Relaxed surfaces of Ir (P-3m1)

Miller indices refer to the conventional cell with roughly a = 2.7 Å, c = 24.4 Å. A slab's termination, or an adsorbate's site, needn't be the most stable one. Unless it was free, the lattice is the bulk crystal's, which may come from another functional.

A (10-18) slab (Ir66), relaxed in r2SCAN:
66
Lattice="2.7181 0 0 0 30.8502 0 0 0 24.7542" pbc="T T F"
Ir 1.359 10.173 7.238
Ir 1.359 12.823 7.364
Ir 1.359 15.514 7.46
Ir 1.359 18.25 7.575
Ir 1.359 20.962 7.696
Ir 1.359 23.676 7.812
Ir 1.359 26.404 7.944
Ir 1.359 29.102 8.06
Ir 1.359 0.974 8.166
Ir 1.359 3.687 8.295
Ir 1.359 6.395 8.344
Ir 0 8.614 8.853
Ir 0 11.374 9.132
Ir 0 14.108 9.231
Ir 0 16.808 9.324
Ir 0 19.52 9.449
Ir 0 22.241 9.567
Ir 0 24.954 9.682
Ir 0 27.676 9.825
Ir 0 30.397 9.927
Ir 0 2.242 10.039
Ir 0 4.976 10.145
Ir 1.359 7.238 10.852
Ir 1.359 9.92 10.95
Ir 1.359 12.649 11.085
Ir 1.359 15.371 11.216
Ir 1.359 18.08 11.326
Ir 1.359 20.795 11.442
Ir 1.359 23.508 11.561
Ir 1.359 26.223 11.68
Ir 1.359 28.959 11.816
Ir 1.359 0.818 11.936
Ir 1.359 3.518 12.011
Ir 0 5.779 12.743
Ir 0 8.479 12.818
Ir 0 11.188 12.938
Ir 0 13.924 13.074
Ir 0 16.639 13.193
Ir 0 19.352 13.312
Ir 0 22.067 13.428
Ir 0 24.776 13.538
Ir 0 27.498 13.669
Ir 0 30.227 13.804
Ir 0 2.059 13.902
Ir 1.359 4.32 14.609
Ir 1.359 7.055 14.715
Ir 1.359 9.75 14.827
Ir 1.359 12.471 14.929
Ir 1.359 15.193 15.072
Ir 1.359 17.906 15.187
Ir 1.359 20.626 15.305
Ir 1.359 23.339 15.43
Ir 1.359 26.039 15.523
Ir 1.359 28.773 15.622
Ir 1.359 0.682 15.901
Ir 0 2.902 16.41
Ir 0 5.61 16.459
Ir 0 8.322 16.588
Ir 0 11.045 16.694
Ir 0 13.743 16.81
Ir 0 16.47 16.942
Ir 0 19.185 17.058
Ir 0 21.897 17.18
Ir 0 24.633 17.294
Ir 0 27.324 17.39
Ir 0 29.974 17.516

A (01-19) slab (Ir66), relaxed in r2SCAN:
66
Lattice="2.7181 0 0 -1.3591 32.3409 0 0 0 24.9369" pbc="T T F"
Ir 1.359 2.132 7.299
Ir 0 8.086 7.392
Ir 1.359 14.007 7.48
Ir 0 0.013 8.089
Ir 1.359 20.323 8.073
Ir 0 26.326 8.062
Ir 1.359 5.968 8.163
Ir 0 11.906 8.25
Ir 0 18.232 8.846
Ir 1.359 24.215 8.84
Ir 0 3.785 8.865
Ir 0 30.205 8.903
Ir 1.359 9.734 8.957
Ir 0 15.627 9.023
Ir 0 22.044 9.545
Ir 1.359 27.992 9.601
Ir 1.359 1.557 9.817
Ir 0 7.476 9.905
Ir 1.359 13.414 10.026
Ir 1.359 19.77 10.602
Ir 0 25.752 10.582
Ir 1.359 31.676 10.688
Ir 1.359 5.247 10.751
Ir 0 11.185 10.847
Ir 1.359 17.06 10.87
Ir 1.359 23.52 11.428
Ir 0 29.469 11.47
Ir 0 3.07 11.574
Ir 1.359 9.01 11.643
Ir 0 14.926 11.776
Ir 0 21.367 12.258
Ir 1.359 27.293 12.324
Ir 1.359 0.876 12.421
Ir 0 6.834 12.516
Ir 1.359 12.758 12.613
Ir 0 18.684 12.679
Ir 0 25.125 13.161
Ir 1.359 31.041 13.294
Ir 1.359 4.64 13.363
Ir 0 10.582 13.466
Ir 1.359 16.531 13.509
Ir 1.359 22.991 14.067
Ir 0 28.866 14.09
Ir 0 2.463 14.186
Ir 1.359 8.375 14.249
Ir 1.359 20.281 14.335
Ir 0 14.299 14.355
Ir 1.359 26.637 14.911
Ir 1.359 0.234 15.031
Ir 0 6.153 15.12
Ir 1.359 12.059 15.336
Ir 0 18.007 15.391
Ir 0 24.423 15.913
Ir 0 9.846 16.034
Ir 1.359 30.317 15.979
Ir 1.359 3.925 16.072
Ir 1.359 15.836 16.097
Ir 0 21.819 16.09
Ir 0 28.145 16.687
Ir 0 1.742 16.773
Ir 1.359 7.697 16.848
Ir 0 13.724 16.874
Ir 1.359 19.728 16.864
Ir 1.359 26.044 17.457
Ir 0 31.964 17.545
Ir 0 5.578 17.638

A (10-15) slab (Ir55), relaxed in r2SCAN:
55
Lattice="2.7181 0 0 1.3591 27.1225 0 0 0 25.5018" pbc="T T F"
Ir 2.718 5.993 7.35
Ir 2.718 3.324 7.749
Ir 2.718 0.664 8.173
Ir 2.718 15.297 8.359
Ir 1.359 10.409 8.467
Ir 1.359 25.104 8.617
Ir 2.718 12.647 8.656
Ir 1.359 7.718 8.755
Ir 1.359 22.429 9.055
Ir 1.359 4.949 9.338
Ir 1.359 19.738 9.474
Ir 1.359 17.053 9.746
Ir 1.359 2.271 9.76
Ir 2.718 26.744 10.183
Ir 1.359 14.317 10.36
Ir 2.718 9.291 10.468
Ir 2.718 24.061 10.624
Ir 1.359 11.665 10.786
Ir 2.718 6.65 10.919
Ir 2.718 21.366 11.047
Ir 2.718 3.941 11.448
Ir 2.718 18.677 11.458
Ir 2.718 1.266 11.905
Ir 2.718 16.032 11.931
Ir 1.359 25.716 12.317
Ir 2.718 13.302 12.445
Ir 1.359 8.301 12.605
Ir 1.359 23.037 12.751
Ir 2.718 10.649 12.897
Ir 1.359 5.649 13.057
Ir 1.359 20.357 13.185
Ir 1.359 2.919 13.57
Ir 1.359 17.684 13.596
Ir 1.359 0.274 14.044
Ir 1.359 15.009 14.054
Ir 2.718 24.707 14.455
Ir 1.359 12.301 14.582
Ir 2.718 7.285 14.716
Ir 2.718 22.012 14.878
Ir 1.359 9.66 15.033
Ir 2.718 4.634 15.142
Ir 2.718 19.329 15.318
Ir 2.718 16.679 15.742
Ir 2.718 1.898 15.755
Ir 1.359 26.336 16.028
Ir 2.718 14.001 16.164
Ir 1.359 23.644 16.447
Ir 2.718 11.233 16.747
Ir 1.359 6.304 16.846
Ir 1.359 20.969 16.885
Ir 2.718 8.541 17.035
Ir 1.359 3.654 17.143
Ir 1.359 18.287 17.329
Ir 1.359 15.627 17.752
Ir 1.359 12.957 18.152

A (10-15) slab (Ir55), relaxed in r2SCAN:
55
Lattice="2.7181 0 0 1.3591 27.1225 0 0 0 24.6043" pbc="T T F"
Ir 2.718 3.304 7.318
Ir 2.718 18.012 7.48
Ir 2.718 0.626 7.725
Ir 2.718 15.34 7.901
Ir 1.359 10.428 8.026
Ir 2.718 12.679 8.213
Ir 1.359 25.088 8.157
Ir 1.359 7.726 8.457
Ir 1.359 22.412 8.597
Ir 1.359 5.03 8.719
Ir 1.359 19.74 8.893
Ir 1.359 2.259 9.3
Ir 1.359 16.982 9.477
Ir 2.718 26.707 9.74
Ir 1.359 14.311 9.903
Ir 2.718 9.328 10.04
Ir 2.718 24.048 10.168
Ir 2.718 6.631 10.424
Ir 1.359 11.692 10.352
Ir 2.718 21.358 10.591
Ir 2.718 3.985 10.885
Ir 2.718 18.697 11.055
Ir 2.718 1.26 11.413
Ir 2.718 15.985 11.587
Ir 1.359 25.706 11.878
Ir 2.718 13.315 12.041
Ir 1.359 8.294 12.171
Ir 1.359 23.037 12.302
Ir 2.718 10.657 12.433
Ir 1.359 5.636 12.563
Ir 1.359 20.368 12.726
Ir 1.359 2.965 13.018
Ir 1.359 17.691 13.191
Ir 1.359 0.253 13.549
Ir 1.359 14.966 13.72
Ir 2.718 24.715 14.013
Ir 1.359 12.32 14.18
Ir 2.718 7.258 14.252
Ir 2.718 22.025 14.436
Ir 1.359 9.623 14.565
Ir 2.718 4.639 14.701
Ir 2.718 19.366 14.864
Ir 2.718 1.968 15.127
Ir 2.718 16.692 15.305
Ir 1.359 26.334 15.711
Ir 2.718 13.921 15.885
Ir 1.359 23.661 16.007
Ir 2.718 11.224 16.147
Ir 1.359 6.272 16.392
Ir 1.359 20.985 16.447
Ir 2.718 8.522 16.578
Ir 1.359 3.61 16.704
Ir 1.359 18.325 16.88
Ir 1.359 0.939 17.124
Ir 1.359 15.647 17.287

A (01-19) slab (Ir66), relaxed in r2SCAN:
66
Lattice="2.7181 0 0 -1.3591 32.3409 0 0 0 25.1525" pbc="T T F"
Ir 0 13.239 7.296
Ir 0 25.197 7.428
Ir 1.359 4.738 7.572
Ir 1.359 11.129 8.12
Ir 0 17.084 8.163
Ir 1.359 23.087 8.209
Ir 0 28.992 8.324
Ir 0 2.624 8.357
Ir 1.359 14.926 8.827
Ir 0 9.011 8.917
Ir 0 20.949 9.018
Ir 1.359 26.84 8.989
Ir 0 6.359 9.132
Ir 1.359 0.493 9.176
Ir 1.359 18.714 9.718
Ir 0 12.759 9.824
Ir 1.359 30.603 9.893
Ir 0 24.646 9.956
Ir 1.359 4.175 10.107
Ir 1.359 10.522 10.698
Ir 0 16.476 10.684
Ir 1.359 22.406 10.806
Ir 0 28.352 10.84
Ir 0 1.955 10.968
Ir 1.359 7.821 10.95
Ir 1.359 14.296 11.546
Ir 0 20.209 11.575
Ir 1.359 26.152 11.721
Ir 0 32.086 11.737
Ir 0 5.673 11.876
Ir 0 12.121 12.4
Ir 1.359 18.057 12.457
Ir 0 23.959 12.532
Ir 1.359 29.929 12.62
Ir 1.359 3.49 12.696
Ir 0 9.426 12.753
Ir 0 15.874 13.276
Ir 1.359 21.802 13.416
Ir 0 27.736 13.431
Ir 0 1.338 13.577
Ir 1.359 7.251 13.606
Ir 1.359 13.726 14.202
Ir 0 19.592 14.185
Ir 1.359 25.536 14.313
Ir 0 31.482 14.346
Ir 0 5.071 14.469
Ir 1.359 11.025 14.455
Ir 1.359 17.372 15.046
Ir 1.359 29.242 15.196
Ir 0 8.788 15.328
Ir 0 23.284 15.259
Ir 1.359 2.833 15.434
Ir 0 15.188 16.021
Ir 1.359 21.054 15.976
Ir 0 0.598 16.135
Ir 0 12.536 16.236
Ir 0 27.048 16.163
Ir 1.359 6.621 16.326
Ir 0 18.923 16.796
Ir 1.359 24.896 16.828
Ir 0 30.801 16.943
Ir 0 4.463 16.99
Ir 1.359 10.418 17.033
Ir 1.359 16.809 17.58
Ir 1.359 28.69 17.725
Ir 0 8.308 17.857

A (01-11) slab (Ir55), relaxed in r2SCAN with the first 22 atoms held:
55
Lattice="2.7181 0 0 -1.3591 24.5489 0 0 0 25.5383" pbc="T T F"
Ir 1.359 11.417 10.641
Ir 0 2.512 10.71
Ir 0 18.141 10.781
Ir 1.359 4.796 11.278
Ir 1.359 20.43 11.349
Ir 0 7.085 11.846
Ir 0 22.714 11.917
Ir 1.359 13.809 11.987
Ir 1.359 9.362 12.415
Ir 0 0.451 12.485
Ir 0 16.089 12.555
Ir 0 11.643 12.984
Ir 1.359 2.737 13.053
Ir 1.359 18.366 13.124
Ir 0 5.022 13.622
Ir 0 20.655 13.692
Ir 1.359 7.311 14.189
Ir 0 14.035 14.33
Ir 1.359 22.94 14.26
Ir 1.359 0.677 14.828
Ir 0 9.588 14.758
Ir 1.359 16.315 14.898
Ir 0 6.743 7.305
Ir 1.359 13.345 7.441
Ir 0 22.373 7.372
Ir 1.359 8.93 7.786
Ir 0 0.006 7.87
Ir 0 15.618 7.947
Ir 0 11.18 8.25
Ir 1.359 2.276 8.427
Ir 1.359 17.898 8.487
Ir 0 4.558 8.895
Ir 0 20.177 8.969
Ir 1.359 6.824 9.537
Ir 1.359 22.443 9.6
Ir 0 13.557 9.678
Ir 0 9.159 10.092
Ir 1.359 0.238 10.169
Ir 1.359 15.871 10.231
Ir 1.359 11.891 15.297
Ir 0 2.951 15.367
Ir 0 18.584 15.434
Ir 1.359 5.298 15.938
Ir 1.359 20.926 16.009
Ir 0 7.56 16.584
Ir 0 23.184 16.639
Ir 1.359 14.286 16.732
Ir 1.359 9.834 17.029
Ir 0 0.918 17.113
Ir 0 16.557 17.199
Ir 0 12.13 17.523
Ir 1.359 3.185 17.667
Ir 1.359 18.822 17.737
Ir 0 5.366 18.167
Ir 0 21.008 18.24

A (01-18) slab (Ir66), relaxed in r2SCAN:
66
Lattice="2.7181 0 0 0 30.8502 0 0 0 25.2358" pbc="T T F"
Ir 0 13.133 7.32
Ir 1.359 27.252 7.365
Ir 1.359 19.103 7.679
Ir 0 2.336 7.761
Ir 1.359 10.995 7.964
Ir 0 25.093 8.043
Ir 1.359 8.29 8.147
Ir 0 16.949 8.338
Ir 1.359 0.183 8.427
Ir 1.359 22.909 8.744
Ir 0 6.139 8.814
Ir 1.359 14.746 8.926
Ir 0 28.819 9.016
Ir 0 20.663 9.325
Ir 1.359 3.892 9.413
Ir 0 12.43 9.803
Ir 1.359 26.543 9.849
Ir 0 9.721 9.899
Ir 0 1.602 10.245
Ir 1.359 18.376 10.164
Ir 0 24.278 10.604
Ir 1.359 7.495 10.69
Ir 0 16.11 10.882
Ir 1.359 30.176 10.974
Ir 1.359 22.031 11.276
Ir 0 5.245 11.365
Ir 1.359 13.897 11.595
Ir 0 27.957 11.684
Ir 1.359 11.174 11.781
Ir 0 19.818 11.992
Ir 1.359 3.029 12.065
Ir 1.359 25.727 12.416
Ir 0 8.936 12.522
Ir 1.359 17.603 12.714
Ir 0 0.812 12.819
Ir 1.359 6.722 13.243
Ir 0 23.511 13.171
Ir 0 15.365 13.455
Ir 0 12.642 13.641
Ir 1.359 29.432 13.552
Ir 1.359 21.295 13.871
Ir 0 4.509 13.96
Ir 0 27.213 14.261
Ir 1.359 10.43 14.354
Ir 0 19.045 14.546
Ir 1.359 2.261 14.632
Ir 1.359 24.937 14.991
Ir 0 8.164 15.071
Ir 1.359 16.819 15.337
Ir 1.359 14.11 15.432
Ir 0 30.847 15.387
Ir 0 22.647 15.823
Ir 1.359 5.876 15.91
Ir 1.359 28.571 16.219
Ir 0 11.793 16.31
Ir 1.359 20.401 16.422
Ir 0 3.631 16.492
Ir 0 26.356 16.808
Ir 1.359 9.59 16.897
Ir 0 18.249 17.089
Ir 1.359 1.447 17.192
Ir 0 15.545 17.272
Ir 1.359 24.204 17.474
Ir 0 7.437 17.557
Ir 1.359 13.406 17.916
Ir 0 30.138 17.871

A (10-19) slab (Ir66), relaxed in r2SCAN with the first 26 atoms held:
66
Lattice="2.7181 0 0 1.3591 32.3409 0 0 0 24.8949" pbc="T T F"
Ir 1.359 28.879 10.449
Ir 2.718 11.11 10.621
Ir 1.359 31.584 10.717
Ir 2.718 13.812 10.886
Ir 2.718 1.952 10.988
Ir 2.718 16.511 11.149
Ir 2.718 4.651 11.251
Ir 2.718 19.22 11.421
Ir 2.718 7.353 11.517
Ir 2.718 21.925 11.689
Ir 2.718 24.631 11.958
Ir 2.718 27.337 12.227
Ir 1.359 9.568 12.399
Ir 2.718 30.042 12.496
Ir 1.359 12.27 12.665
Ir 1.359 0.41 12.767
Ir 1.359 14.969 12.928
Ir 1.359 3.109 13.03
Ir 1.359 17.678 13.199
Ir 1.359 5.811 13.296
Ir 1.359 20.383 13.468
Ir 1.359 23.089 13.737
Ir 1.359 25.795 14.006
Ir 2.718 8.026 14.178
Ir 1.359 28.5 14.274
Ir 2.718 10.728 14.443
Ir 2.718 2.329 7.346
Ir 2.718 5.033 7.543
Ir 2.718 16.882 7.507
Ir 2.718 19.58 7.71
Ir 2.718 7.738 7.797
Ir 2.718 22.273 7.949
Ir 2.718 10.502 8.071
Ir 2.718 25.006 8.219
Ir 2.718 27.72 8.508
Ir 1.359 12.635 8.846
Ir 2.718 30.414 8.784
Ir 1.359 0.726 8.886
Ir 1.359 15.279 9.064
Ir 1.359 3.52 9.24
Ir 1.359 18.061 9.4
Ir 1.359 6.219 9.471
Ir 1.359 20.779 9.645
Ir 1.359 8.908 9.717
Ir 1.359 23.466 9.876
Ir 1.359 26.167 10.156
Ir 1.359 31.222 14.581
Ir 2.718 13.425 14.733
Ir 2.718 1.567 14.83
Ir 2.718 4.265 15.026
Ir 2.718 16.133 15.002
Ir 2.718 18.822 15.245
Ir 2.718 21.525 15.488
Ir 2.718 24.305 15.825
Ir 2.718 26.969 15.94
Ir 1.359 6.528 16.012
Ir 1.359 9.191 16.111
Ir 2.718 29.66 16.217
Ir 1.359 11.877 16.39
Ir 1.359 0.073 16.505
Ir 1.359 14.599 16.67
Ir 1.359 2.768 16.824
Ir 1.359 17.317 16.932
Ir 1.359 20.011 17.182
Ir 1.359 22.71 17.377
Ir 2.718 4.899 17.557
